Relaxed structures: Cmcm CrB(010) on F-43m TiCoSb(100)

4 cells of CrB(010) on 2 of TiCoSb(100), with [100] along [001]; the film is strained by +0.7% and +0.5% in the plane and −0.1% along its normal. The learned potential PET-MAD placed the film on the substrate, for up to three pairs of terminations. DFT then relaxed up to 6 Å on each side of the interface, with the rest of the substrate held and the rest of the film rigid, and the same atoms of each slab alone.

The interface (24 B, 16 Co, 24 Cr, 16 Sb and 16 Ti atoms), relaxed in r2SCAN+rVV10:
96
Lattice="4.1292 4.1292 0 -4.1292 4.1292 0 0 0 48" pbc="T T F"
Co 0.001 6.198 6.971
Sb -0.003 0.21 8.003
Sb -0.001 3.927 8.009
Ti -1.872 6.199 8.258
Ti 1.872 6.199 8.256
Co -2.065 4.131 9.598
Co 2.064 4.13 9.598
Ti 0.001 0 11.006
Ti 0.001 4.132 11.007
Sb 2.065 2.064 11.078
Sb 2.061 6.194 11.077
Co 0 2.065 12.5
Co 0 6.194 12.5
Sb 0 0 13.96
Ti -2.065 2.065 13.96
Ti 2.065 2.065 13.96
Sb 0 4.129 13.96
Co -2.065 4.129 15.42
Co 2.065 4.129 15.42
Ti 0 0 16.88
Sb -2.065 2.065 16.88
Sb 2.065 2.065 16.88
Ti 0 4.129 16.88
Co 0 2.065 18.34
Co 0 6.194 18.34
Sb 0 0 19.799
Ti -2.065 2.065 19.799
Ti 2.065 2.065 19.799
Sb 0 4.129 19.799
Co -2.065 4.129 21.259
Co 2.065 4.129 21.259
Ti 0 0 22.719
Sb -2.065 2.065 22.719
Sb 2.065 2.065 22.719
Ti 0 4.129 22.719
Co 0 2.065 24.179
Co 0 6.194 24.179
Sb -0.002 0.002 25.634
Sb -0.001 4.126 25.635
Ti -2.063 6.193 25.641
Ti 2.061 6.194 25.64
Co -2.066 4.128 27.081
Co 2.063 4.127 27.087
Sb -2.029 6.187 28.549
Sb 2.021 6.197 28.547
Ti 0.003 4.127 28.568
Ti 4.12 4.128 28.565
Co -0.006 2.059 29.827
Cr -2.05 6.181 31.245
Cr 2.026 6.184 31.244
Cr -0.013 4.109 31.286
Cr 4.115 4.128 31.286
B -0.013 2.053 31.833
B -2.078 4.118 31.793
B 2.051 4.118 31.812
B -0.012 6.183 31.78
B -1.059 3.085 32.822
B -3.096 5.151 32.822
B 1.019 5.157 32.827
B -1.045 7.208 32.828
Cr 1.019 3.09 33.477
Cr 3.084 5.145 33.477
Cr -1.05 5.153 33.475
Cr 1.025 7.212 33.474
Cr 1.018 1.018 35.087
Cr -1.044 3.088 35.087
Cr 3.08 3.086 35.085
Cr 1.023 5.149 35.085
B 1.019 3.085 35.708
B -1.045 5.15 35.708
B 3.084 5.15 35.708
B 1.019 7.214 35.708
B 2.051 2.053 36.724
B -0.013 4.118 36.724
B 4.116 4.118 36.724
B 2.051 6.183 36.724
Cr -0.013 2.054 37.341
Cr -2.078 4.119 37.341
Cr 2.052 4.119 37.341
Cr -0.013 6.183 37.341
Cr 2.053 2.053 38.946
Cr -0.011 4.118 38.946
Cr 4.118 4.118 38.946
Cr 2.053 6.182 38.946
B -0.013 2.052 39.585
B -2.078 4.117 39.585
B 2.051 4.117 39.585
B -0.013 6.181 39.585
B 1.018 1.02 40.668
B -1.047 3.084 40.668
B 3.083 3.084 40.668
B 1.018 5.149 40.668
Cr 1.018 3.085 41.094
Cr -1.047 5.15 41.094
Cr 3.082 5.15 41.094
Cr 1.018 7.215 41.094

The slab of F-43m TiCoSb(100) alone (16 Co, 16 Sb and 16 Ti atoms), relaxed in r2SCAN+rVV10:
48
Lattice="4.1292 4.1292 0 -4.1292 4.1292 0 0 0 35.84" pbc="T T F"
Co 0.001 6.198 6.551
Sb -0.003 0.21 7.584
Sb -0.001 3.927 7.589
Ti -1.872 6.199 7.838
Ti 1.872 6.199 7.836
Co -2.065 4.131 9.179
Co 2.064 4.13 9.178
Ti 0.001 0 10.587
Ti 0.001 4.132 10.587
Sb 2.065 2.064 10.659
Sb 2.061 6.194 10.658
Co 0 2.065 12.081
Co 0 6.194 12.081
Sb 0 0 13.54
Ti -2.065 2.065 13.54
Ti 2.065 2.065 13.54
Sb 0 4.129 13.54
Co -2.065 4.129 15
Co 2.065 4.129 15
Ti 0 0 16.46
Sb -2.065 2.065 16.46
Sb 2.065 2.065 16.46
Ti 0 4.129 16.46
Co 0 2.065 17.92
Co 0 6.194 17.92
Sb 0 0 19.38
Ti -2.065 2.065 19.38
Ti 2.065 2.065 19.38
Sb 0 4.129 19.38
Co -2.065 4.129 20.84
Co 2.065 4.129 20.84
Ti 0 0 22.3
Sb -2.065 2.065 22.3
Sb 2.065 2.065 22.3
Ti 0 4.129 22.3
Co 0 2.065 23.759
Co 0 6.194 23.759
Sb 0 4.136 25.188
Sb 0 8.252 25.189
Ti -2.054 2.064 25.259
Ti 2.054 2.064 25.259
Co -2.064 4.129 26.655
Co 2.063 4.129 26.655
Ti -0.001 0.172 28.038
Ti -0.001 3.957 28.036
Sb -1.874 6.194 28.256
Sb 1.871 6.194 28.256
Co -0.001 2.059 29.267

The strained slab of Cmcm CrB(010) alone (24 B and 24 Cr atoms), relaxed in r2SCAN+rVV10:
48
Lattice="4.1292 4.1292 0 -4.1292 4.1292 0 0 0 23.04" pbc="T T F"
Cr -0.014 4.114 6.647
Cr -2.079 6.178 6.647
Cr 2.05 6.178 6.647
Cr -0.014 8.243 6.647
B -0.014 2.049 7.049
B -2.079 4.114 7.049
B 2.05 4.114 7.049
B -0.014 6.178 7.048
B -1.046 3.082 8.126
B -3.111 5.146 8.126
B 1.018 5.146 8.126
B -1.046 7.211 8.126
Cr 1.018 3.082 8.787
Cr -1.046 5.146 8.787
Cr 3.083 5.146 8.787
Cr 1.018 7.211 8.787
Cr -1.046 3.082 10.393
Cr -3.111 5.146 10.393
Cr 1.018 5.146 10.393
Cr -1.046 7.211 10.393
B 1.018 3.081 11.014
B -1.046 5.146 11.014
B 3.083 5.146 11.014
B 1.018 7.211 11.014
B 2.05 2.05 12.03
B -0.015 4.114 12.03
B 4.115 4.114 12.03
B 2.05 6.179 12.03
Cr -0.014 2.05 12.647
Cr -2.079 4.115 12.647
Cr 2.051 4.115 12.647
Cr -0.014 6.18 12.647
Cr -0.012 4.114 14.252
Cr -2.077 6.178 14.252
Cr 2.052 6.178 14.252
Cr -0.012 8.243 14.252
B -0.014 2.048 14.891
B -2.079 4.113 14.891
B 2.05 4.113 14.891
B -0.014 6.178 14.891
B -1.048 3.081 15.974
B -3.112 5.145 15.974
B 1.017 5.145 15.974
B -1.048 7.21 15.974
Cr 1.017 3.082 16.401
Cr -1.048 5.146 16.401
Cr 3.081 5.146 16.401
Cr 1.016 7.211 16.401

The interface (24 B, 16 Co, 24 Cr, 16 Sb and 16 Ti atoms), relaxed in r2SCAN+rVV10:
96
Lattice="4.1292 4.1292 0 -4.1292 4.1292 0 0 0 48" pbc="T T F"
Co 0.001 6.198 6.976
Sb -0.003 0.21 8.008
Sb -0.001 3.927 8.014
Ti -1.872 6.199 8.263
Ti 1.872 6.199 8.261
Co -2.065 4.131 9.603
Co 2.064 4.13 9.603
Ti 0.001 0 11.011
Ti 0.001 4.132 11.012
Sb 2.065 2.064 11.083
Sb 2.061 6.194 11.082
Co 0 2.065 12.505
Co 0 6.194 12.505
Sb 0 0 13.965
Ti -2.065 2.065 13.965
Ti 2.065 2.065 13.965
Sb 0 4.129 13.965
Co -2.065 4.129 15.425
Co 2.065 4.129 15.425
Ti 0 0 16.885
Sb -2.065 2.065 16.885
Sb 2.065 2.065 16.885
Ti 0 4.129 16.885
Co 0 2.065 18.345
Co 0 6.194 18.345
Sb 0 0 19.805
Ti -2.065 2.065 19.805
Ti 2.065 2.065 19.805
Sb 0 4.129 19.805
Co -2.065 4.129 21.264
Co 2.065 4.129 21.264
Ti 0 0 22.724
Sb -2.065 2.065 22.724
Sb 2.065 2.065 22.724
Ti 0 4.129 22.724
Co 0 2.065 24.184
Co 0 6.194 24.184
Ti -2.056 6.191 25.614
Ti 2.057 6.194 25.614
Sb 0.004 0.006 25.663
Sb -0.004 4.121 25.663
Co -2.064 4.124 27.106
Co 2.065 4.125 27.052
Sb -1.964 6.221 28.515
Sb 1.966 6.156 28.515
Ti 0 4.143 28.674
Ti 0.001 8.233 28.672
Co 0.001 2.057 29.565
B -3.121 3.121 30.812
B 1.022 3.141 30.832
B -1.005 5.118 30.813
B 3.111 5.098 30.831
Cr 1.038 5.185 31.229
Cr -1.035 7.183 31.229
Cr -1.064 3.127 31.331
Cr -3.063 5.112 31.331
Cr 1.028 3.089 32.951
Cr -1.026 5.149 32.951
Cr 3.104 5.149 32.951
Cr 1.029 7.219 32.951
B 1.036 5.153 33.536
B -1.033 7.214 33.536
B -1.032 3.088 33.565
B -3.094 5.149 33.564
B 0.002 2.054 34.572
B -2.063 4.119 34.577
B 2.066 4.119 34.559
B 0.002 6.184 34.563
Cr 0.004 4.122 35.192
Cr -2.062 6.187 35.193
Cr 2.065 6.18 35.193
Cr -0.001 8.245 35.192
Cr 0.002 2.054 36.813
Cr -2.063 4.119 36.813
Cr 2.066 4.119 36.813
Cr 0.002 6.184 36.813
B 0.001 4.118 37.426
B -2.064 6.183 37.426
B 2.066 6.183 37.426
B 0.001 8.248 37.426
B 1.033 3.086 38.485
B -1.032 5.151 38.485
B 3.097 5.151 38.485
B 1.033 7.215 38.485
Cr -1.032 3.086 39.031
Cr -3.096 5.15 39.031
Cr 1.033 5.15 39.031
Cr -1.031 7.215 39.031
Cr 1.035 3.088 40.758
Cr -1.03 5.153 40.758
Cr 3.099 5.153 40.758
Cr 1.035 7.218 40.758
B -1.03 3.087 41.102
B -3.095 5.152 41.102
B 1.035 5.152 41.102
B -1.03 7.216 41.102

The strained slab of Cmcm CrB(010) alone (24 B and 24 Cr atoms), relaxed in r2SCAN+rVV10:
48
Lattice="4.1292 4.1292 0 -4.1292 4.1292 0 0 0 24" pbc="T T F"
B 1.036 3.079 6.852
B -1.028 5.143 6.852
B 3.101 5.143 6.852
B 1.036 7.208 6.852
Cr -1.028 3.079 7.264
Cr -3.093 5.143 7.264
Cr 1.036 5.143 7.264
Cr -1.028 7.208 7.264
Cr 1.036 3.078 8.951
Cr -1.028 5.143 8.951
Cr 3.101 5.143 8.951
Cr 1.036 7.207 8.951
B -1.028 3.078 9.54
B -3.093 5.143 9.54
B 1.036 5.143 9.54
B -1.028 7.207 9.54
B 0.004 2.046 10.566
B -2.061 4.111 10.566
B 2.068 4.111 10.566
B 0.004 6.175 10.566
Cr 0.004 4.111 11.187
Cr -2.061 6.175 11.187
Cr 2.068 6.175 11.187
Cr 0.004 8.24 11.187
Cr 0.004 2.046 12.808
Cr -2.06 4.111 12.808
Cr 2.069 4.111 12.808
Cr 0.004 6.175 12.808
B 0.003 4.11 13.421
B -2.061 6.175 13.421
B 2.068 6.175 13.421
B 0.003 8.239 13.421
B 1.035 3.078 14.48
B -1.03 5.142 14.48
B 3.1 5.142 14.48
B 1.035 7.207 14.48
Cr -1.029 3.078 15.026
Cr -3.094 5.142 15.026
Cr 1.035 5.142 15.026
Cr -1.029 7.207 15.026
Cr 1.037 3.08 16.753
Cr -1.027 5.145 16.753
Cr 3.102 5.145 16.753
Cr 1.037 7.209 16.753
B -1.028 3.079 17.098
B -3.092 5.144 17.098
B 1.037 5.144 17.098
B -1.028 7.208 17.098
